Relaxed surfaces of PbZr2O2 (I4/mmm)

Miller indices refer to the conventional cell with roughly a = 3.7 Å, c = 12.1 Å. A slab's termination, or an adsorbate's site, needn't be the most stable one. Unless it was free, the lattice is the bulk crystal's, which may come from another functional.

A (001) slab (8 O, 4 Pb and 8 Zr atoms), relaxed in RPBE:
20
Lattice="3.7375 0 0 0 7.475 0 0 0 27.1475" pbc="T T F"
Pb 0 0 7.338
O 1.869 3.738 8.313
Zr 1.869 2.036 9.297
Zr 1.869 5.439 9.297
O 0 2.045 10.4
O 0 5.43 10.4
O 1.869 0 10.546
Zr 0 0 11.373
Zr 0 3.738 11.722
Pb 1.869 1.862 13.574
Pb 1.869 5.613 13.574
Zr 0 3.738 15.426
Zr 0 0 15.775
O 1.869 0 16.601
O 0 2.045 16.747
O 0 5.43 16.747
Zr 1.869 2.036 17.85
Zr 1.869 5.439 17.85
O 1.869 3.738 18.834
Pb 0 0 19.81

A (001) slab with N added as an adsorbate (1 N, 16 O, 8 Pb and 16 Zr atoms), relaxed in RPBE with the first 22 atoms held:
41
Lattice="7.475 0 0 0 7.475 0 0 0 27.1475" pbc="T T F"
Pb 0 0 6.088
Pb 3.738 0 6.088
O 1.869 3.738 7.063
O 5.606 3.738 7.063
Zr 1.869 2.036 8.047
Zr 5.606 2.036 8.047
Zr 1.869 5.439 8.047
Zr 5.606 5.439 8.047
O 0 2.045 9.15
O 3.738 2.045 9.15
O 0 5.43 9.15
O 3.738 5.43 9.15
O 1.869 0 9.296
O 5.606 0 9.296
Zr 0 0 10.123
Zr 3.738 0 10.123
Zr 0 3.738 10.472
Zr 3.738 3.738 10.472
Pb 1.869 1.862 12.324
Pb 5.606 1.862 12.324
Pb 1.869 5.613 12.324
Pb 5.606 5.613 12.324
Zr 3.738 3.621 14.207
Zr 0 3.67 14.167
Zr 0 0.034 14.279
Zr 3.738 0.059 14.739
O 0 2.018 15.428
O 3.738 2.003 15.417
O 3.738 5.36 15.459
O 1.736 7.445 15.454
O 5.739 7.445 15.454
O 0 5.291 15.552
Zr 1.876 5.349 16.57
Zr 5.599 5.349 16.57
Zr 1.636 1.656 17.003
Zr 5.839 1.656 17.003
O 1.929 3.598 17.394
O 5.546 3.598 17.394
N 0 1.264 18.063
Pb 3.738 7.204 18.472
Pb 0 6.686 19.191

A (001) slab (16 O, 8 Pb and 16 Zr atoms), relaxed in RPBE with the first 22 atoms held:
40
Lattice="7.475 0 0 0 7.475 0 0 0 27.1475" pbc="T T F"
Pb 0 0 6.088
Pb 3.738 0 6.088
O 1.869 3.738 7.063
O 5.606 3.738 7.063
Zr 1.869 2.036 8.047
Zr 5.606 2.036 8.047
Zr 1.869 5.439 8.047
Zr 5.606 5.439 8.047
O 0 2.045 9.15
O 3.738 2.045 9.15
O 0 5.43 9.15
O 3.738 5.43 9.15
O 1.869 0 9.296
O 5.606 0 9.296
Zr 0 0 10.123
Zr 3.738 0 10.123
Zr 0 3.738 10.472
Zr 3.738 3.738 10.472
Pb 1.869 1.862 12.324
Pb 5.606 1.862 12.324
Pb 1.869 5.613 12.324
Pb 5.606 5.613 12.324
Zr 0 3.738 14.167
Zr 3.738 3.742 14.153
Zr 0 0.004 14.386
Zr 3.738 0.006 14.588
O 1.813 0.004 15.336
O 5.662 0.004 15.336
O 0 2.044 15.508
O 3.738 2.059 15.479
O 0 5.435 15.509
O 3.738 5.425 15.478
Zr 1.864 2.037 16.581
Zr 5.611 2.037 16.581
Zr 1.863 5.442 16.58
Zr 5.612 5.442 16.58
O 1.862 3.741 17.562
O 5.613 3.741 17.562
Pb 3.738 0.005 18.406
Pb 0 0.005 18.718
